Relaxed structures from a DFT study of these cases:
- a Ga vacancy near the interface of amorphous SiO2 on amorphous InGaZnO4
- a Ga vacancy with added H near the interface of amorphous SiO2 on amorphous InGaZnO4

They can include metastable forms and reference structures, such as a clean host or a free molecule. Learned potentials proposed many of the starting structures, and made any amorphous part.

A periodic cell (Ga19HIn20O150Si35Zn20, charge -2), relaxed in r2SCAN:
245
Lattice="11 0 0 0 11 0 0 0 26.3236" pbc="T T T"
Si 9.349 10.062 0.079
O 7.684 10.031 0.236
O 9.877 0.536 0.251
O 6.843 1.997 0.475
Zn 8.995 2.131 0.625
O 4.674 3.799 0.607
Zn 0.516 5.885 0.565
O 1.55 7.626 0.554
Ga 6.356 0.256 0.696
O 2.105 2.559 0.714
In 5.446 5.88 0.977
O 9.625 6.061 1.046
O 6.819 7.433 1.079
O 3.05 10.61 1.056
O 9.985 9.024 1.164
Zn 3.008 4.024 1.935
O 1.165 4.884 2.146
In 8.696 7.534 2.107
Ga 0.689 8.758 2.092
In 2.023 1.097 2.217
O 9.231 3.205 2.178
O 5.876 10.962 2.415
Zn 4.181 9.656 2.56
O 4.33 5.538 2.712
O 0.705 10.572 2.815
Ga 10.82 3.791 2.86
O 2.32 8.554 3.044
O 6.097 3.057 3.177
O 3.257 2.629 3.284
O 10.645 7.623 3.27
O 0.673 2.278 3.529
Zn 7.942 2.711 3.507
O 3.368 0.026 3.689
Zn 3.547 7.146 3.69
O 8.069 8.749 3.682
Ga 5.623 4.692 3.846
O 7.106 5.825 3.816
Zn 7.307 10.48 3.765
In 5.007 1.407 3.902
O 4.995 8.443 3.918
O 8.563 0.969 4.174
Zn 0.618 6.198 4.178
O 10.283 4.749 4.388
Ga 1.897 9.991 4.361
Zn 6.635 7.599 4.637
In 10.639 0.809 4.653
Ga 2.443 2.357 4.987
O 2.368 6.328 4.972
In 9.709 8.53 5.123
O 6.168 0.158 5.235
O 0.181 9.883 5.282
O 4.899 4.92 5.526
In 8.418 5.203 5.454
O 1.697 0.79 5.58
O 7.326 3.418 5.635
O 4.204 2.165 5.721
Zn 4.856 9.553 5.697
O 2.768 9.144 5.806
O 1.794 3.789 5.949
O 8.293 7.234 5.956
O 10.024 2.068 6.247
Zn 10.893 3.848 6.205
Ga 3.144 5.046 6.245
O 0.108 7.179 6.213
In 7.865 1.267 6.311
Ga 1.885 7.666 6.516
O 8.584 9.982 6.549
O 5.948 8.117 6.563
Ga 5.786 3.844 6.868
O 9.617 4.938 7.136
Ga 4.558 1.322 7.326
O 3.099 6.525 7.412
Ga 7.6 8.561 7.362
O 4.391 10.493 7.41
In 2.135 10.6 7.39
O 6.186 2.131 7.614
O 3.907 4.027 7.738
Ga 10.177 6.582 7.794
Zn 5.067 6.837 7.751
O 6.393 5.319 7.913
Zn 10.591 1.811 8.12
O 1.57 8.616 8.198
Zn 9.679 10.197 8.213
O 2.947 1.45 8.283
O 0.402 0.088 8.41
O 8.658 1.118 8.354
O 9.137 8.002 8.433
Ga 2.553 3.206 8.637
O 0.705 3.282 8.79
O 0.483 6.04 8.973
O 7.002 9.37 9.009
O 4.494 7.869 9.33
In 4.959 9.888 9.395
Ga 7.191 5.074 9.55
In 2.289 7.024 9.466
Ga 7.327 1.396 9.552
O 9.01 5.419 9.69
O 5.604 0.828 9.912
Ga 10.774 4.494 9.935
Zn 0.946 9.533 9.92
O 6.949 3.291 10.09
O 2.926 10.204 10.052
O 10.014 9.947 10.292
O 3.235 2.976 10.445
O 3.577 5.746 10.479
H 9.093 6.099 10.473
In 8.325 8.633 10.498
Zn 5.131 2.668 10.604
In 2.607 1.005 10.826
O 6.602 6.387 10.76
Ga 4.862 6.948 10.934
O 8.313 1.002 11.198
O 9.895 3.304 11.157
O 1.473 8.091 11.226
Ga 10.135 0.454 11.409
O 0.877 5.023 11.373
O 0.755 1.237 11.6
Zn 2.777 4.469 11.648
O 9.204 7.064 11.569
In 8.047 3 12.051
O 4.436 8.253 12.166
O 7.205 9.212 12.158
O 5.824 2.309 12.378
In 0.142 6.781 12.373
Zn 7.65 6.49 12.614
Zn 0.055 3.759 12.723
O 3.481 1.083 12.808
Zn 7.763 10.978 12.944
O 7.359 4.651 13.016
In 2.48 8.579 13.144
O 9.789 10.571 13.056
O 4.241 4.983 13.167
Ga 5.713 8.953 13.323
Si 5.013 1.296 13.404
O 2.113 6.497 13.511
O 5.815 10.876 13.496
O 2.033 3.825 13.604
O 10.218 5.356 13.664
O 0.255 8.342 13.743
O 8.2 1.824 13.916
O 1.366 10.539 13.88
O 10.78 2.328 14.029
In 1.796 1.634 14.075
Si 2.881 5.186 14.053
O 6.644 7.466 14.14
Si 10.879 9.869 14.057
In 5.788 3.954 14.181
O 3.999 9.045 14.594
O 4.935 2.159 14.754
Si 9.408 2.318 14.892
Si 9.703 5.273 15.185
O 9.058 3.806 15.439
O 8.604 6.417 15.523
Si 6.978 6.622 15.529
O 3.264 5.381 15.605
O 10.232 9.943 15.554
O 6.196 5.249 15.665
O 2.077 1.951 16.055
Si 4.005 9.601 16.125
O 9.657 1.417 16.212
O 0.002 5.421 16.159
O 5.323 10.517 16.262
O 2.688 10.437 16.534
O 7.845 10.616 16.539
Si 9.437 10.869 16.599
O 6.55 7.483 16.848
Si 3.554 4.98 17.133
Si 6.465 0.088 17.225
Si 2.446 0.915 17.195
O 4.384 3.614 17.173
O 4.132 8.421 17.211
O 6.289 1.695 17.404
Si 0.528 5.338 17.665
O 2.071 4.841 17.804
Si 5.255 7.436 17.82
Si 4.947 2.381 18.018
O 4.467 6.034 17.966
O 3.777 1.273 18.075
O 9.965 10.605 18.106
O 1.274 0.838 18.308
O 0.452 6.846 18.283
O 10.561 4.372 18.538
O 6.387 10.472 18.72
Si 10.887 0.555 19.04
O 10.045 1.907 19.332
O 5.8 7.965 19.275
O 5.324 2.906 19.514
O 2.519 7.974 19.556
Si 1.08 7.241 19.703
Si 10.318 3.415 19.81
Si 5.847 9.494 19.862
O 4.306 9.808 20.268
O 3.089 3.863 20.539
O 0.114 8.246 20.524
O 0.196 10.861 20.46
O 1.302 5.896 20.554
Si 4.674 3.696 20.748
O 9.062 3.95 20.702
O 0.62 3.399 20.769
Si 3.288 8.684 20.797
O 5.25 5.207 20.885
Si 1.739 4.477 21.156
O 6.705 9.734 21.201
Si 0.583 9.578 21.335
O 4.02 7.523 21.668
O 2.165 9.452 21.667
Si 5.018 6.31 22.044
O 4.936 2.888 22.12
Si 8.787 3.897 22.295
O 6.48 6.886 22.336
O 7.521 2.953 22.608
O 1.908 4.758 22.74
Si 6.809 10.286 22.735
O 8.901 7.978 22.77
O 10.878 9.684 22.765
O 6.097 0.729 22.947
O 8.515 5.37 22.936
O 10.138 3.409 23.026
O 8.401 10.562 22.985
Si 6.103 2.333 23.086
Si 7.841 6.835 23.168
O 4.387 5.543 23.349
Si 9.436 9.391 23.384
O 6.271 9.178 23.746
Si 2.918 5.136 23.942
O 5.767 2.807 24.599
Si 10.587 3.506 24.584
O 0.766 2.417 24.777
O 2.971 3.789 24.85
O 2.437 6.467 24.762
O 7.601 6.881 24.775
O 9.609 9.315 24.978
O 3.011 1.003 25.102
O 10.934 5.011 25.133
O 2.881 9.223 25.151
Si 2.25 2.433 25.435
O 9.185 3.239 25.387
In 8.735 5.332 25.715
In 6.33 8.495 25.654
Si 2.781 7.704 25.789
Si 3.477 10.602 25.828
O 5.12 10.462 25.884
Si 5.989 3.256 26.147
O 6.877 4.621 26.288
O 4.33 7.418 26.302

A periodic cell (Ga19HIn20O150Si35Zn20, charge -2), relaxed in r2SCAN:
245
Lattice="11 0 0 0 11 0 0 0 26.3236" pbc="T T T"
O 6.91 4.605 0.013
O 4.354 7.396 0.006
Si 9.368 10.014 0.065
O 9.932 0.48 0.169
O 7.704 10.019 0.226
O 6.872 1.976 0.488
Zn 9.056 2.074 0.508
Zn 0.544 5.881 0.532
O 4.7 3.781 0.616
O 1.565 7.624 0.555
Ga 6.369 0.233 0.704
O 2.14 2.497 0.693
In 5.479 5.868 1.034
O 9.655 6.058 1.041
O 3.065 10.579 1.046
O 6.85 7.42 1.081
O 9.994 9.004 1.175
Zn 3.033 3.99 1.906
O 9.295 3.176 2.04
O 1.211 4.821 2.032
In 8.718 7.512 2.127
Ga 0.69 8.727 2.106
In 2.041 1.066 2.213
O 5.879 10.94 2.418
Zn 4.18 9.622 2.565
O 4.329 5.505 2.737
Ga 10.862 3.785 2.776
O 0.706 10.555 2.809
O 2.319 8.535 3.049
O 6.115 3.028 3.205
O 3.278 2.606 3.278
Zn 7.954 2.629 3.252
O 10.637 7.612 3.291
O 0.678 2.268 3.499
Zn 3.519 7.112 3.711
O 8.062 8.728 3.689
O 3.371 10.998 3.69
O 7.077 5.794 3.787
Zn 7.302 10.453 3.78
In 5.008 1.379 3.921
Ga 5.604 4.651 3.89
O 4.976 8.414 3.929
O 8.545 0.978 4.104
O 10.256 4.718 4.283
Zn 0.526 6.217 4.332
Ga 1.886 9.969 4.36
In 10.622 0.785 4.598
Zn 6.616 7.581 4.641
Ga 2.444 2.343 4.97
O 2.332 6.311 4.993
O 6.171 0.149 5.248
In 9.678 8.513 5.172
O 0.159 9.872 5.272
In 8.385 5.163 5.391
O 1.68 0.78 5.551
O 4.872 4.911 5.558
O 4.186 2.135 5.735
O 7.241 3.429 5.741
Zn 4.82 9.546 5.72
O 2.743 9.129 5.812
O 1.787 3.761 5.941
O 8.228 7.202 5.945
Zn 10.886 3.79 6.081
O 9.998 2.029 6.199
O 0.067 7.167 6.242
In 7.841 1.319 6.268
Ga 3.115 5.044 6.263
O 8.551 9.982 6.526
Ga 1.839 7.663 6.551
O 5.908 8.125 6.579
Ga 5.76 3.863 6.946
O 9.654 4.897 6.972
Ga 4.498 1.33 7.361
O 3.088 6.533 7.423
Ga 7.563 8.571 7.353
O 4.351 10.497 7.443
In 2.086 10.609 7.358
O 6.126 2.116 7.704
O 3.844 4.008 7.755
Zn 5.047 6.844 7.775
Ga 10.058 6.463 7.886
O 6.323 5.33 7.997
Zn 10.543 1.844 8.098
O 1.585 8.645 8.212
Zn 9.657 10.211 8.179
O 8.615 1.137 8.323
O 2.882 1.445 8.317
O 0.365 0.113 8.386
O 9.126 8.03 8.389
Ga 2.464 3.213 8.644
O 0.628 3.276 8.855
O 0.521 6.023 8.933
O 6.976 9.358 9.022
O 9.055 5.418 9.41
O 4.491 7.847 9.379
In 4.931 9.879 9.431
Ga 7.237 1.419 9.469
In 2.282 7.017 9.468
Ga 7.294 5.1 9.557
Ga 10.649 4.56 9.941
Zn 0.934 9.527 9.908
O 5.561 0.826 9.999
O 6.917 3.307 10.117
O 2.914 10.181 10.149
O 10.011 9.943 10.269
O 3.193 2.986 10.449
In 8.361 8.553 10.43
O 3.53 5.732 10.533
Zn 5.086 2.711 10.601
In 2.552 1.019 10.795
O 6.588 6.29 10.862
Ga 4.854 6.895 10.966
O 8.273 0.955 11.158
O 9.772 3.387 11.215
O 1.455 8.087 11.219
Ga 10.115 0.452 11.363
O 0.788 5.034 11.388
O 0.698 1.302 11.568
Zn 2.656 4.458 11.628
O 9.202 7.199 11.711
In 7.957 2.91 12.015
O 7.148 9.09 12.136
O 4.414 8.212 12.191
O 5.791 2.417 12.429
In 0.106 6.823 12.362
Zn 7.606 6.709 12.601
Zn 10.987 3.784 12.714
O 3.482 1.111 12.784
Zn 7.758 10.859 12.826
O 9.771 10.594 13.039
O 7.418 4.682 13.149
In 2.469 8.6 13.104
O 4.319 5.078 13.222
Ga 5.666 8.952 13.335
Si 5.005 1.301 13.384
O 5.838 10.898 13.424
O 2.114 6.523 13.516
O 2.106 3.858 13.568
O 10.23 5.407 13.712
O 0.3 8.395 13.754
O 1.359 10.616 13.849
O 8.207 1.906 13.918
H 8.076 4.577 13.857
Si 2.916 5.238 14.041
Si 10.888 9.921 14.037
In 1.821 1.685 14.074
O 10.81 2.4 14.072
O 6.626 7.481 14.212
In 5.668 3.935 14.299
O 4 9.096 14.576
O 4.905 2.096 14.782
Si 9.417 2.374 14.895
Si 9.775 5.35 15.245
O 9.056 3.89 15.412
O 10.248 10.017 15.536
O 3.278 5.383 15.614
O 8.652 6.475 15.582
Si 7.015 6.642 15.581
O 6.313 5.219 15.695
O 2.08 1.984 16.066
Si 4.018 9.625 16.116
O 9.63 1.481 16.225
O 0.073 5.442 16.197
O 5.351 10.519 16.259
O 2.711 10.469 16.53
O 7.864 10.63 16.551
Si 9.449 10.919 16.593
O 6.566 7.474 16.904
O 4.439 3.633 17.147
Si 3.573 4.984 17.141
Si 6.483 0.097 17.231
Si 2.463 0.943 17.197
O 4.139 8.427 17.186
O 6.313 1.706 17.402
Si 0.58 5.342 17.709
O 2.109 4.811 17.834
Si 5.247 7.456 17.843
Si 4.977 2.4 18.019
O 4.469 6.047 17.976
O 3.798 1.305 18.07
O 9.994 10.633 18.09
O 1.307 0.849 18.325
O 0.518 6.853 18.31
O 10.577 4.386 18.545
O 6.389 10.487 18.727
Si 10.913 0.562 19.043
O 10.07 1.913 19.331
O 5.772 7.993 19.297
O 5.35 2.933 19.509
O 2.563 8.01 19.585
Si 1.138 7.25 19.734
Si 10.331 3.421 19.812
Si 5.857 9.521 19.886
O 4.327 9.852 20.318
O 0.201 10.851 20.459
O 3.102 3.805 20.564
O 1.386 5.896 20.561
O 0.153 8.233 20.554
O 9.064 3.948 20.686
O 0.633 3.415 20.765
Si 4.692 3.697 20.758
Si 3.313 8.72 20.84
O 5.216 5.227 20.878
Si 1.77 4.464 21.172
O 6.737 9.746 21.21
Si 0.596 9.582 21.354
O 4.036 7.553 21.709
O 2.177 9.482 21.695
O 4.988 2.894 22.124
Si 5.02 6.319 22.056
Si 8.808 3.883 22.283
O 6.495 6.872 22.322
O 7.564 2.914 22.602
O 1.928 4.746 22.755
O 8.907 7.957 22.752
O 10.877 9.682 22.775
Si 6.82 10.274 22.758
O 8.521 5.35 22.921
O 6.109 0.719 22.97
O 10.179 3.411 22.984
O 8.409 10.541 23.028
Si 6.141 2.323 23.099
Si 7.851 6.813 23.162
O 4.404 5.537 23.356
Si 9.442 9.356 23.393
O 6.268 9.152 23.745
Si 2.944 5.11 23.959
Si 10.611 3.511 24.547
O 5.818 2.814 24.608
O 0.783 2.417 24.759
O 3.008 3.748 24.84
O 2.463 6.428 24.796
O 7.606 6.853 24.766
O 9.612 9.224 24.982
O 3.02 0.961 25.071
O 10.939 5.013 25.102
O 2.917 9.188 25.142
O 9.191 3.234 25.316
Si 2.269 2.394 25.417
In 8.753 5.318 25.726
In 6.342 8.47 25.659
Si 2.809 7.681 25.807
Si 3.496 10.573 25.819
O 5.14 10.447 25.88
Si 6.021 3.245 26.166

A periodic cell (Ga19HIn20O150Si35Zn20, charge -1, net moment 1 μB), relaxed in r2SCAN:
245
Lattice="11 0 0 0 11 0 0 0 26.3236" pbc="T T T"
Si 9.361 10.068 0.07
O 9.902 0.537 0.245
O 7.697 10.042 0.241
O 6.856 2.007 0.482
Zn 9.005 2.128 0.579
O 4.688 3.801 0.62
Zn 0.518 5.894 0.557
O 1.554 7.632 0.557
Ga 6.368 0.265 0.701
O 2.105 2.592 0.731
In 5.453 5.89 0.967
O 9.627 6.059 1.045
O 6.819 7.448 1.087
O 3.062 10.624 1.069
O 9.997 9.032 1.159
Zn 3.03 4.03 1.943
O 9.249 3.19 2.146
In 8.706 7.546 2.089
Ga 0.703 8.764 2.072
In 2.035 1.109 2.217
O 1.162 4.916 2.19
O 5.89 10.97 2.425
Zn 4.196 9.665 2.557
O 4.343 5.542 2.715
O 0.717 10.577 2.817
Ga 10.816 3.777 2.856
O 2.333 8.553 3.036
O 6.109 3.051 3.204
O 3.271 2.639 3.305
O 10.666 7.626 3.257
Zn 7.948 2.673 3.433
O 0.685 2.281 3.536
O 3.376 0.03 3.699
Zn 3.568 7.152 3.688
O 8.087 8.736 3.693
O 7.114 5.811 3.844
Zn 7.311 10.463 3.77
In 5.016 1.403 3.917
Ga 5.627 4.692 3.851
O 5.011 8.451 3.92
Zn 0.683 6.153 4.019
O 8.567 0.963 4.165
Ga 1.908 9.978 4.345
O 10.286 4.749 4.382
In 10.645 0.791 4.629
Zn 6.65 7.59 4.633
Ga 2.453 2.354 4.997
O 2.369 6.319 4.957
In 9.739 8.5 5.113
O 6.18 0.154 5.252
O 0.198 9.875 5.285
O 4.898 4.91 5.534
In 8.424 5.183 5.471
O 1.698 0.795 5.591
O 4.215 2.159 5.748
O 7.32 3.407 5.692
Zn 4.866 9.546 5.698
O 2.778 9.135 5.794
O 1.805 3.771 5.988
O 8.318 7.218 5.976
O 10.034 2.063 6.224
Zn 10.895 3.852 6.156
Ga 3.147 5.043 6.239
O 0.114 7.179 6.233
In 7.873 1.273 6.298
Ga 1.887 7.655 6.478
O 5.961 8.107 6.557
O 8.606 9.966 6.559
Ga 5.781 3.821 6.874
O 9.646 4.922 7.159
Ga 4.561 1.296 7.341
O 3.096 6.526 7.401
Ga 7.616 8.545 7.356
O 4.38 10.472 7.424
In 2.123 10.591 7.359
O 6.18 2.11 7.663
Zn 5.074 6.826 7.727
O 3.908 4.034 7.754
Ga 10.189 6.587 7.783
O 6.387 5.305 7.921
Zn 10.609 1.796 8.072
O 1.57 8.621 8.184
Zn 9.682 10.202 8.214
O 8.672 1.119 8.347
O 2.949 1.43 8.317
O 0.415 0.084 8.434
O 9.131 7.973 8.461
Ga 2.554 3.198 8.625
O 0.701 3.251 8.826
O 0.48 6.049 9.013
O 6.995 9.349 9.005
O 4.493 7.84 9.325
In 2.304 7.057 9.433
In 4.959 9.867 9.405
Ga 7.324 1.397 9.523
Ga 7.175 5.054 9.551
O 9 5.36 9.725
O 5.627 0.794 9.948
Ga 10.759 4.498 9.877
Zn 0.946 9.526 9.907
O 6.964 3.274 10.112
O 2.936 10.163 10.107
O 10.013 9.931 10.303
O 3.24 2.971 10.445
O 3.515 5.761 10.512
H 9.08 6.056 10.503
In 8.319 8.616 10.488
Zn 5.133 2.627 10.6
In 2.594 0.997 10.788
O 6.578 6.346 10.776
Ga 4.85 6.934 10.935
O 8.361 1.045 11.194
O 1.443 8.071 11.227
O 9.933 3.356 11.262
Ga 10.152 0.414 11.434
O 0.836 4.948 11.394
O 0.76 1.234 11.63
O 9.175 7.031 11.566
Zn 2.82 4.44 11.662
In 8.001 2.984 12.09
O 7.201 9.213 12.147
O 4.431 8.237 12.163
O 5.813 2.308 12.386
In 0.105 6.799 12.373
Zn 7.617 6.477 12.623
O 3.471 1.076 12.791
Zn 0.11 3.771 12.765
Zn 7.759 10.968 12.941
O 7.34 4.639 13.049
In 2.474 8.579 13.129
O 9.778 10.555 13.08
O 4.206 4.929 13.186
Ga 5.7 8.953 13.321
Si 4.999 1.285 13.401
O 2.097 6.489 13.475
O 5.81 10.872 13.482
O 1.987 3.831 13.575
O 10.23 5.346 13.668
O 0.217 8.304 13.775
O 8.187 1.812 13.932
O 1.347 10.485 13.866
In 1.777 1.564 14.043
O 10.764 2.344 13.998
Si 2.849 5.194 14.062
O 6.63 7.467 14.131
Si 10.855 9.83 14.083
In 5.775 3.933 14.23
O 3.993 9.051 14.578
O 4.913 2.14 14.755
Si 9.398 2.32 14.894
Si 9.699 5.279 15.192
O 9.055 3.808 15.433
O 8.591 6.419 15.503
Si 6.964 6.634 15.529
O 3.223 5.394 15.606
O 10.227 9.928 15.579
O 6.173 5.266 15.67
O 2.057 1.953 16.004
Si 3.999 9.611 16.112
O 9.695 1.41 16.191
O 10.993 5.432 16.164
O 5.322 10.52 16.248
O 2.681 10.454 16.499
O 7.84 10.651 16.528
Si 9.433 10.873 16.612
O 6.539 7.5 16.839
O 4.372 3.63 17.147
Si 3.536 4.994 17.138
Si 6.454 0.105 17.219
Si 2.427 0.93 17.164
O 4.117 8.43 17.195
O 6.269 1.711 17.387
Si 0.517 5.353 17.677
O 2.057 4.843 17.808
Si 5.242 7.454 17.817
O 3.753 1.295 18.044
Si 4.928 2.398 18.006
O 4.455 6.05 17.956
O 9.944 10.622 18.122
O 1.248 0.857 18.263
O 0.453 6.863 18.283
O 10.541 4.391 18.54
O 6.378 10.49 18.711
Si 10.882 0.576 19.04
O 10.04 1.926 19.332
O 5.791 7.985 19.265
O 5.301 2.922 19.499
O 2.522 7.987 19.557
Si 1.079 7.26 19.707
Si 10.31 3.434 19.817
Si 5.842 9.512 19.859
O 4.301 9.826 20.263
O 3.086 3.881 20.547
O 0.113 8.271 20.518
O 0.223 10.887 20.452
O 1.296 5.914 20.558
Si 4.671 3.713 20.746
O 9.057 3.968 20.712
O 0.619 3.417 20.764
Si 3.29 8.698 20.799
O 5.251 5.222 20.876
Si 1.735 4.495 21.162
O 6.701 9.748 21.197
Si 0.589 9.599 21.333
O 4.03 7.54 21.665
O 2.167 9.461 21.674
Si 5.022 6.323 22.04
O 4.95 2.904 22.113
Si 8.793 3.907 22.306
O 6.488 6.89 22.332
O 7.534 2.956 22.621
O 1.903 4.771 22.748
Si 6.804 10.295 22.733
O 8.906 7.985 22.767
O 10.873 9.709 22.756
O 6.092 0.739 22.948
O 10.157 3.427 23.021
O 8.519 5.375 22.964
O 8.394 10.568 22.988
Si 6.108 2.342 23.086
Si 7.844 6.846 23.17
O 4.387 5.555 23.343
Si 9.436 9.401 23.377
O 6.261 9.186 23.743
Si 2.92 5.154 23.941
O 5.769 2.813 24.602
Si 10.602 3.521 24.579
O 0.776 2.43 24.788
O 2.442 6.487 24.76
O 7.602 6.901 24.778
O 2.977 3.814 24.863
O 9.613 9.317 24.972
O 3.022 1.027 25.128
O 10.95 5.022 25.14
O 2.884 9.242 25.164
Si 2.259 2.458 25.447
O 9.191 3.257 25.369
In 8.739 5.345 25.699
In 6.336 8.509 25.652
Si 2.787 7.718 25.789
Si 3.486 10.618 25.837
O 5.128 10.473 25.897
Si 5.998 3.263 26.146
O 6.884 4.63 26.287
O 4.333 7.431 26.31

A periodic cell (Ga19HIn20O150Si35Zn20), relaxed in r2SCAN:
245
Lattice="11 0 0 0 11 0 0 0 26.3236" pbc="T T T"
O 6.911 4.614 0.021
O 4.33 7.422 0.011
Si 9.371 10.033 0.062
O 9.951 0.492 0.199
O 7.71 10.035 0.25
O 6.879 1.994 0.524
Zn 9.051 2.083 0.471
Zn 0.521 5.886 0.536
O 4.703 3.783 0.633
O 1.55 7.628 0.569
Ga 6.377 0.247 0.705
O 2.094 2.589 0.722
In 5.459 5.881 0.98
O 9.633 6.047 1.043
O 6.816 7.451 1.094
O 3.089 10.622 1.08
O 9.997 9.022 1.18
Zn 3.042 4.006 1.919
O 9.295 3.156 2.043
In 8.706 7.536 2.082
Ga 0.708 8.744 2.067
In 2.03 1.093 2.194
O 1.17 4.909 2.187
O 5.89 10.948 2.432
Zn 4.197 9.644 2.549
O 4.33 5.526 2.726
Ga 10.822 3.753 2.82
O 0.735 10.559 2.807
O 2.353 8.543 3.033
Zn 7.937 2.606 3.215
O 6.114 3.043 3.226
O 3.269 2.592 3.276
O 10.665 7.62 3.269
O 0.682 2.263 3.523
Zn 3.546 7.125 3.692
O 8.071 8.722 3.698
O 3.407 10.978 3.735
O 7.082 5.812 3.824
Zn 7.314 10.458 3.78
In 5.016 1.388 3.916
Ga 5.608 4.678 3.874
O 5.018 8.423 3.947
Zn 0.684 6.118 3.955
O 8.548 0.984 4.135
O 10.267 4.725 4.342
Ga 1.896 9.967 4.345
In 10.628 0.784 4.617
Zn 6.653 7.584 4.655
Ga 2.438 2.345 4.972
O 2.32 6.332 4.969
In 9.724 8.479 5.131
O 6.185 0.156 5.262
O 0.178 9.868 5.263
In 8.415 5.146 5.421
O 4.867 4.934 5.546
O 1.694 0.775 5.564
O 4.196 2.16 5.728
Zn 4.822 9.571 5.695
O 7.253 3.447 5.753
O 2.755 9.121 5.803
O 1.784 3.771 5.937
O 8.224 7.189 5.917
Zn 10.885 3.852 6.134
O 10.018 2.065 6.204
Ga 3.11 5.043 6.24
In 7.842 1.364 6.267
O 0.047 7.184 6.286
Ga 1.835 7.65 6.49
O 5.932 8.117 6.545
O 8.608 9.904 6.562
Ga 5.742 3.858 6.92
O 9.613 4.906 7.124
Ga 4.528 1.314 7.329
O 3.058 6.524 7.407
Ga 7.579 8.54 7.379
O 4.367 10.479 7.41
In 2.098 10.59 7.365
O 6.138 2.123 7.686
Zn 5.03 6.835 7.731
O 3.867 4.029 7.751
Ga 10.15 6.533 7.832
O 6.335 5.338 7.962
Zn 10.588 1.817 8.069
O 1.548 8.623 8.19
Zn 9.617 10.258 8.202
O 8.627 1.15 8.309
O 2.92 1.43 8.294
O 0.371 0.088 8.392
O 8.989 7.835 8.471
Ga 2.53 3.186 8.649
O 0.678 3.27 8.808
O 0.46 6.035 9.045
O 6.96 9.379 9.002
O 4.474 7.864 9.317
In 2.284 7.059 9.445
In 4.929 9.896 9.41
Ga 7.267 1.425 9.486
Ga 7.164 5.082 9.57
O 9.001 5.33 9.738
Ga 10.774 4.473 9.944
Zn 0.91 9.542 9.896
O 5.581 0.815 9.96
O 6.929 3.299 10.113
O 2.905 10.185 10.081
O 9.943 9.886 10.218
O 3.214 2.972 10.46
O 3.55 5.775 10.495
H 9.089 6.034 10.504
In 8.26 8.562 10.478
Zn 5.11 2.651 10.621
In 2.572 0.994 10.841
O 6.604 6.421 10.771
Ga 4.861 6.972 10.931
O 8.306 1.039 11.152
O 1.446 8.088 11.212
Ga 10.082 0.383 11.343
O 9.928 3.379 11.308
O 0.661 1.221 11.415
O 0.89 4.958 11.42
O 9.188 7.029 11.578
Zn 2.835 4.477 11.661
In 8.006 2.985 12.071
O 4.429 8.271 12.157
O 7.198 9.222 12.161
O 5.805 2.325 12.403
In 0.124 6.816 12.379
Zn 7.643 6.478 12.651
O 3.449 1.101 12.819
Zn 0.131 3.776 12.786
Zn 7.757 10.983 12.937
O 7.325 4.641 13.025
O 9.773 10.544 13.01
In 2.481 8.602 13.134
O 4.205 4.935 13.175
Ga 5.694 8.962 13.342
Si 4.989 1.298 13.407
O 2.115 6.505 13.491
O 5.809 10.89 13.477
O 2.008 3.837 13.623
O 10.256 5.371 13.671
O 0.303 8.38 13.734
O 1.347 10.603 13.843
O 8.229 1.811 13.907
O 10.822 2.33 14.009
Si 10.876 9.901 14.038
Si 2.865 5.212 14.082
O 6.626 7.469 14.132
In 1.864 1.63 14.215
In 5.778 3.938 14.232
O 4.003 9.079 14.578
O 4.871 2.155 14.76
Si 9.434 2.324 14.881
Si 9.719 5.295 15.193
O 9.08 3.816 15.399
O 8.6 6.429 15.491
Si 6.973 6.64 15.535
O 10.226 9.962 15.524
O 3.273 5.393 15.614
O 6.195 5.263 15.67
Si 4.024 9.64 16.118
O 9.717 1.429 16.187
O 2.033 2.015 16.175
O 0.007 5.451 16.168
O 5.357 10.533 16.246
O 2.718 10.513 16.484
O 7.865 10.667 16.526
Si 9.458 10.886 16.597
O 6.542 7.507 16.839
Si 6.484 0.118 17.227
O 4.399 3.634 17.184
Si 3.558 4.996 17.156
O 4.128 8.455 17.196
Si 2.463 0.933 17.267
O 6.301 1.726 17.392
Si 0.534 5.363 17.682
O 2.072 4.846 17.802
Si 5.249 7.473 17.824
Si 4.974 2.409 18.043
O 4.464 6.069 17.962
O 3.811 1.291 18.104
O 9.992 10.614 18.091
O 0.482 6.87 18.294
O 1.324 0.765 18.392
O 10.55 4.399 18.529
O 6.409 10.5 18.716
Si 10.891 0.547 19.069
O 10.072 1.922 19.297
O 5.801 8.003 19.268
O 5.359 2.936 19.53
O 2.544 8.021 19.559
Si 1.122 7.257 19.716
Si 10.321 3.429 19.796
Si 5.864 9.528 19.868
O 4.327 9.856 20.273
O 1.386 5.901 20.537
O 0.117 10.854 20.501
O 3.098 3.804 20.565
O 0.146 8.235 20.556
O 0.624 3.423 20.748
O 9.058 3.948 20.688
Si 4.689 3.709 20.768
Si 3.301 8.739 20.804
O 5.2 5.244 20.875
Si 1.761 4.472 21.156
O 6.73 9.753 21.204
Si 0.583 9.582 21.36
O 4.027 7.58 21.685
O 2.174 9.516 21.66
Si 5.004 6.345 22.042
O 4.992 2.925 22.146
Si 8.81 3.895 22.284
O 6.483 6.887 22.319
O 7.576 2.921 22.625
O 1.915 4.758 22.746
Si 6.823 10.288 22.744
O 8.901 7.959 22.762
O 10.895 9.656 22.802
O 8.509 5.354 22.947
O 6.112 0.731 22.966
O 10.193 3.446 22.985
O 8.414 10.545 23.021
Si 6.146 2.333 23.101
Si 7.836 6.823 23.157
O 4.385 5.58 23.356
Si 9.443 9.359 23.391
O 6.262 9.176 23.744
Si 2.924 5.152 23.943
Si 10.618 3.527 24.543
O 5.823 2.803 24.626
O 0.783 2.432 24.772
O 2.435 6.473 24.781
O 7.586 6.868 24.769
O 2.992 3.81 24.867
O 9.597 9.237 24.989
O 3.027 1.019 25.137
O 10.953 5.02 25.134
O 2.887 9.234 25.18
O 9.191 3.256 25.309
Si 2.263 2.454 25.436
In 6.349 8.493 25.642
In 8.745 5.334 25.689
Si 2.789 7.708 25.8
Si 3.498 10.611 25.838
O 5.139 10.464 25.899
Si 6.024 3.251 26.17
